Orthorhombic Mg2HfTiAg8 from first principles

Mg2HfTiAg8 was built from MgTiAu4 (C2/m; itself a constructed crystal) by replacing Au by Ag, then replacing 50% of the Ti by Hf in an ordered pattern.

We optimised the atoms and lattice with plane-wave r2SCAN in our DFT code, keeping the symmetry. For comparison we relaxed it with the hybrid HSE06 (our DFT code) and PBEsol (our DFT code).

Computing times, on virtual CPUs of a shared AMD EPYC server
Method | k-points | One run
r2SCAN (our DFT code) | 8×8×8 | 2.2 min on 2 CPUs
PBEsol (our DFT code) | 8×8×8 | 2.5 min on 1 CPU
r2SCAN+SOC (our DFT code) | 8×8×8 | 2.4 min on 8 CPUs
HSE06 (our DFT code) | 8×8×8 | 2.2 min on 16 CPUs
HSE03 (our DFT code) | 8×8×8 | 2.2 min on 16 CPUs
One run is the wall time to compute the 12-atom cell from scratch, at fixed geometry with those k-points, plus any analysis of its bands, orbitals and charges, which differs between methods.

HSE06 tends to make a metal's bands too wide and its moments too large, so a GGA is often nearer to measurement. The density of states is a broadened average over interpolated bands, and can be 20% or more from the value at the Fermi level itself.

The crystal is orthorhombic (Immm). Its primitive cell in POSCAR format:
Mg2HfTiAg8
1.0
4.859 0 0.0314
-2.3979 -4.4331 -4.9019
2.4611 4.4331 -4.8705
Mg Hf Ti Ag
2 1 1 8
Direct
0 0.0008 0.0008
0 0.4992 0.4992
0.5 0.75 0.75
0.5 0.25 0.25
0.6643 0.1679 0.8394
0.6643 0.6606 0.3321
0.3357 0.8394 0.1679
0.3357 0.3321 0.6606
0.836 0.086 0.414
0.8313 0.5813 0.9187
0.164 0.414 0.086
0.1687 0.9187 0.5813

At 0 K, r2SCAN finds no imaginary vibration at the zone centre, though the machine-learned potential PET-OMAD-S finds a vibration that is very soft or unstable.

Property | r2SCAN | HSE06 | PBEsol
Formation energy (eV/atom) | −0.063 | −0.055 | −0.119
Volume per atom (Å³) | 17.54 | 17.77 | 17.13
Bulk modulus (GPa) | n/a | n/a | 112
Density of states within 0.4 eV of E_F (states/eV per atom) | 0.41 | 0.34 | 0.42
Shear modulus (GPa) | n/a | n/a | 31
Debye temperature from elasticity (K) | n/a | n/a | 239

It has no band gap in r2SCAN. It has none in HSE06 or HSE03 either. GAM in the program VASP disagrees on the formation energy, giving 0.104 eV/atom.